Relaxed crystal structures

Lu2Hf3O9 (P1), relaxed in PBE:
{"group": "P1", "cell": {"a": 6.198, "b": 6.32, "c": 5.23, "alpha": 66.35, "beta": 66.76, "gamma": 79.92}, "sites": [["Lu", "1a", 0.324, 0.892, 0.162], ["Lu", "1a", 0.4821, 0.4763, 0.7666], ["Hf", "1a", 0.6605, 0.0877, 0.403], ["Hf", "1a", 0.8914, 0.6607, 0.9303], ["Hf", "1a", 0.0876, 0.3254, 0.5024], ["O", "1a", 0.1511, 0.6229, 0.1052], ["O", "1a", 0.8363, 0.3367, 0.9138], ["O", "1a", 0.3461, 0.1571, 0.7255], ["O", "1a", 0.6766, 0.8532, 0.2092], ["O", "1a", -0.0211, 0.0016, 0.5284], ["O", "1a", 0.5986, 0.768, 0.795], ["O", "1a", 0.3874, 0.2155, 0.2089], ["O", "1a", 0.7632, 0.3981, 0.3932], ["O", "1a", 0.2002, 0.5946, 0.5866]]}

Lu2Hf3O9 (Cm), relaxed in PBE:
{"group": "Cm", "cell": {"a": 12.196, "b": 3.633, "c": 9.109, "beta": 120.27}, "sites": [["Hf", "2a", 0.986, 0, 0.979], ["Hf", "2a", 0.8195, 0, 0.1955], ["Hf", "2a", 0.6104, 0, 0.4241], ["Lu", "2a", 0.1831, 0, 0.7981], ["Lu", "2a", 0.3903, 0, 0.5703], ["O", "2a", 0.7874, 0, 0.9569], ["O", "2a", -0.0258, 0, 0.7344], ["O", "2a", 0.409, 0, 0.3245], ["O", "2a", 0.2035, 0, 0.5563], ["O", "2a", 0.416, 0, 0.9024], ["O", "2a", 0.5928, 0, 0.6348], ["O", "2a", 0.7666, 0, 0.3843], ["O", "2a", 0.1776, 0, 0.072], ["O", "2a", 0.0178, 0, 0.2367]]}

Lu2Hf3O9 (Cm), relaxed in r2SCAN:
{"group": "Cm", "cell": {"a": 12.101, "b": 3.607, "c": 9.032, "beta": 120.27}, "sites": [["Hf", "2a", 0.986, 0, 0.979], ["Hf", "2a", 0.8199, 0, 0.1961], ["Hf", "2a", 0.6105, 0, 0.4238], ["Lu", "2a", 0.1845, 0, 0.7989], ["Lu", "2a", 0.3908, 0, 0.5714], ["O", "2a", 0.7899, 0, 0.9578], ["O", "2a", 0.9752, 0, 0.7358], ["O", "2a", 0.4096, 0, 0.3247], ["O", "2a", 0.2031, 0, 0.5557], ["O", "2a", 0.4159, 0, 0.9], ["O", "2a", 0.5935, 0, 0.6352], ["O", "2a", 0.7672, 0, 0.3846], ["O", "2a", 0.1789, 0, 0.0724], ["O", "2a", 0.0187, 0, 0.2371]]}

Lu2Hf2O7 (Cm), relaxed in PBE:
{"group": "Cm", "cell": {"a": 12.366, "b": 3.593, "c": 6.44, "beta": 101.53}, "sites": [["Hf", "2a", 0.991, 0, 0.974], ["Hf", "2a", 0.7653, 0, 0.2381], ["Lu", "2a", 0.5034, 0, 0.5087], ["Lu", "2a", 0.2399, 0, 0.7043], ["O", "2a", 0.786, 0, 0.9221], ["O", "2a", 0.0598, 0, 0.6938], ["O", "2a", 0.3231, 0, 0.4157], ["O", "2a", 0.4403, 0, 0.8479], ["O", "2a", 0.6767, 0, 0.4851], ["O", "2a", 0.152, 0, 0.1136], ["O", "2a", 0.9474, 0, 0.2684]]}

Lu2HfH2O4 (P-3m1), relaxed in r2SCAN:
{"group": "P-3m1", "cell": {"a": 3.644, "c": 8.938}, "sites": [["Hf", "1a", 0, 0, 0], ["Lu", "2d", "1/3", "2/3", 0.3185], ["O", "2d", "1/3", "2/3", 0.0734], ["O", "2c", 0, 0, 0.2509], ["H", "2d", "1/3", "2/3", 0.5711]]}

Lu2HfH2O4 (Imm2), relaxed in r2SCAN:
{"group": "Imm2", "cell": {"a": 3.577, "b": 11.008, "c": 5.161}, "sites": [["Hf", "2a", 0, 0, 0.025], ["Lu", "4d", 0, 0.3391, -0.0016], ["O", "2b", 0, 0.5, 0.7444], ["O", "2b", 0, 0.5, 0.2655], ["O", "4d", 0, 0.1687, 0.2351], ["H", "4d", 0, 0.1568, 0.754]]}

LuHfHO3 (P21), relaxed in r2SCAN:
{"group": "P2_1", "cell": {"a": 5.171, "b": 5.231, "c": 5.346, "beta": 99.04}, "sites": [["Lu", "2a", 0.2829, 0.04, 0.951], ["Hf", "2a", 0.7142, 0.9732, 0.5286], ["H", "2a", 0.0822, 0.3529, 0.1133], ["O", "2a", 0.9506, 0.6964, 0.4084], ["O", "2a", 0.4471, 0.7569, 0.2419], ["O", "2a", 0.5345, 0.2475, 0.271]]}

LuHfHO3 (P21), relaxed in PBE:
{"group": "P2_1", "cell": {"a": 5.14, "b": 5.204, "c": 5.314, "beta": 90.76}, "sites": [["Lu", "2a", 0.7264, 0.25, 0.5328], ["Hf", "2a", 0.2804, 0.2582, 0.0198], ["H", "2a", 0.0823, 0.1183, 0.3563], ["O", "2a", 0.9552, 0.0864, 0.8709], ["O", "2a", 0.5342, 0.5045, 0.2566], ["O", "2a", 0.4704, 0.5037, 0.7701]]}

LuHfHO3 (Pc), relaxed in r2SCAN:
{"group": "Pc", "cell": {"a": 5.241, "b": 5.2, "c": 5.36, "beta": 99.12}, "sites": [["Lu", "2a", 0.28, 0.7802, 0.205], ["Hf", "2a", 0.7089, 0.7002, 0.7796], ["H", "2a", 0.0417, 0.0779, 0.34], ["O", "2a", 0.9275, 0.4432, 0.6162], ["O", "2a", 0.4543, 0.4981, 0.4743], ["O", "2a", 0.5551, 0.9904, 0.5133]]}

LuHfHO3 (P-1), relaxed in r2SCAN:
{"group": "P-1", "cell": {"a": 5.267, "b": 5.284, "c": 5.332, "alpha": 89.62, "beta": 102, "gamma": 89.5}, "sites": [["Lu", "2i", 0.2852, 0.0403, 0.2088], ["Hf", "2i", 0.7122, 0.5246, 0.3033], ["O", "2i", 0.0506, 0.3264, 0.3515], ["H", "2i", 0.9328, 0.8199, 0.1551], ["O", "2i", 0.4492, 0.7421, 0.4865], ["O", "2i", 0.5337, 0.2648, 0.0079]]}

Lu2HfO5 (C2/c), relaxed in PBE:
{"group": "C2/c", "cell": {"a": 11.514, "b": 5.48, "c": 7.623, "beta": 112.48}, "sites": [["Hf", "4a", 0, 0, 0], ["Lu", "8f", 0.3621, 0.9983, 0.2583], ["O", "4e", 0, 0.184, 0.25], ["O", "8f", 0.0758, 0.3298, -0.0468], ["O", "8f", 0.1772, 0.8489, 0.1482]]}

Lu4Hf2O7N2 (C2/m), relaxed in r2SCAN:
{"group": "C2/m", "cell": {"a": 13.881, "b": 3.351, "c": 8.282, "beta": 100.02}, "sites": [["Lu", "4i", 0.6345, 0, 0.4846], ["Hf", "4i", 0.6997, 0, 0.1301], ["Lu", "4i", 0.9691, 0, 0.1809], ["O", "4i", 0.1301, 0, 0.2838], ["N", "4i", 0.8244, 0, 0.0237], ["O", "4i", 0.7888, 0, 0.3681], ["O", "4i", 0.4704, 0, 0.3445], ["O", "2b", 0, 0.5, 0]]}
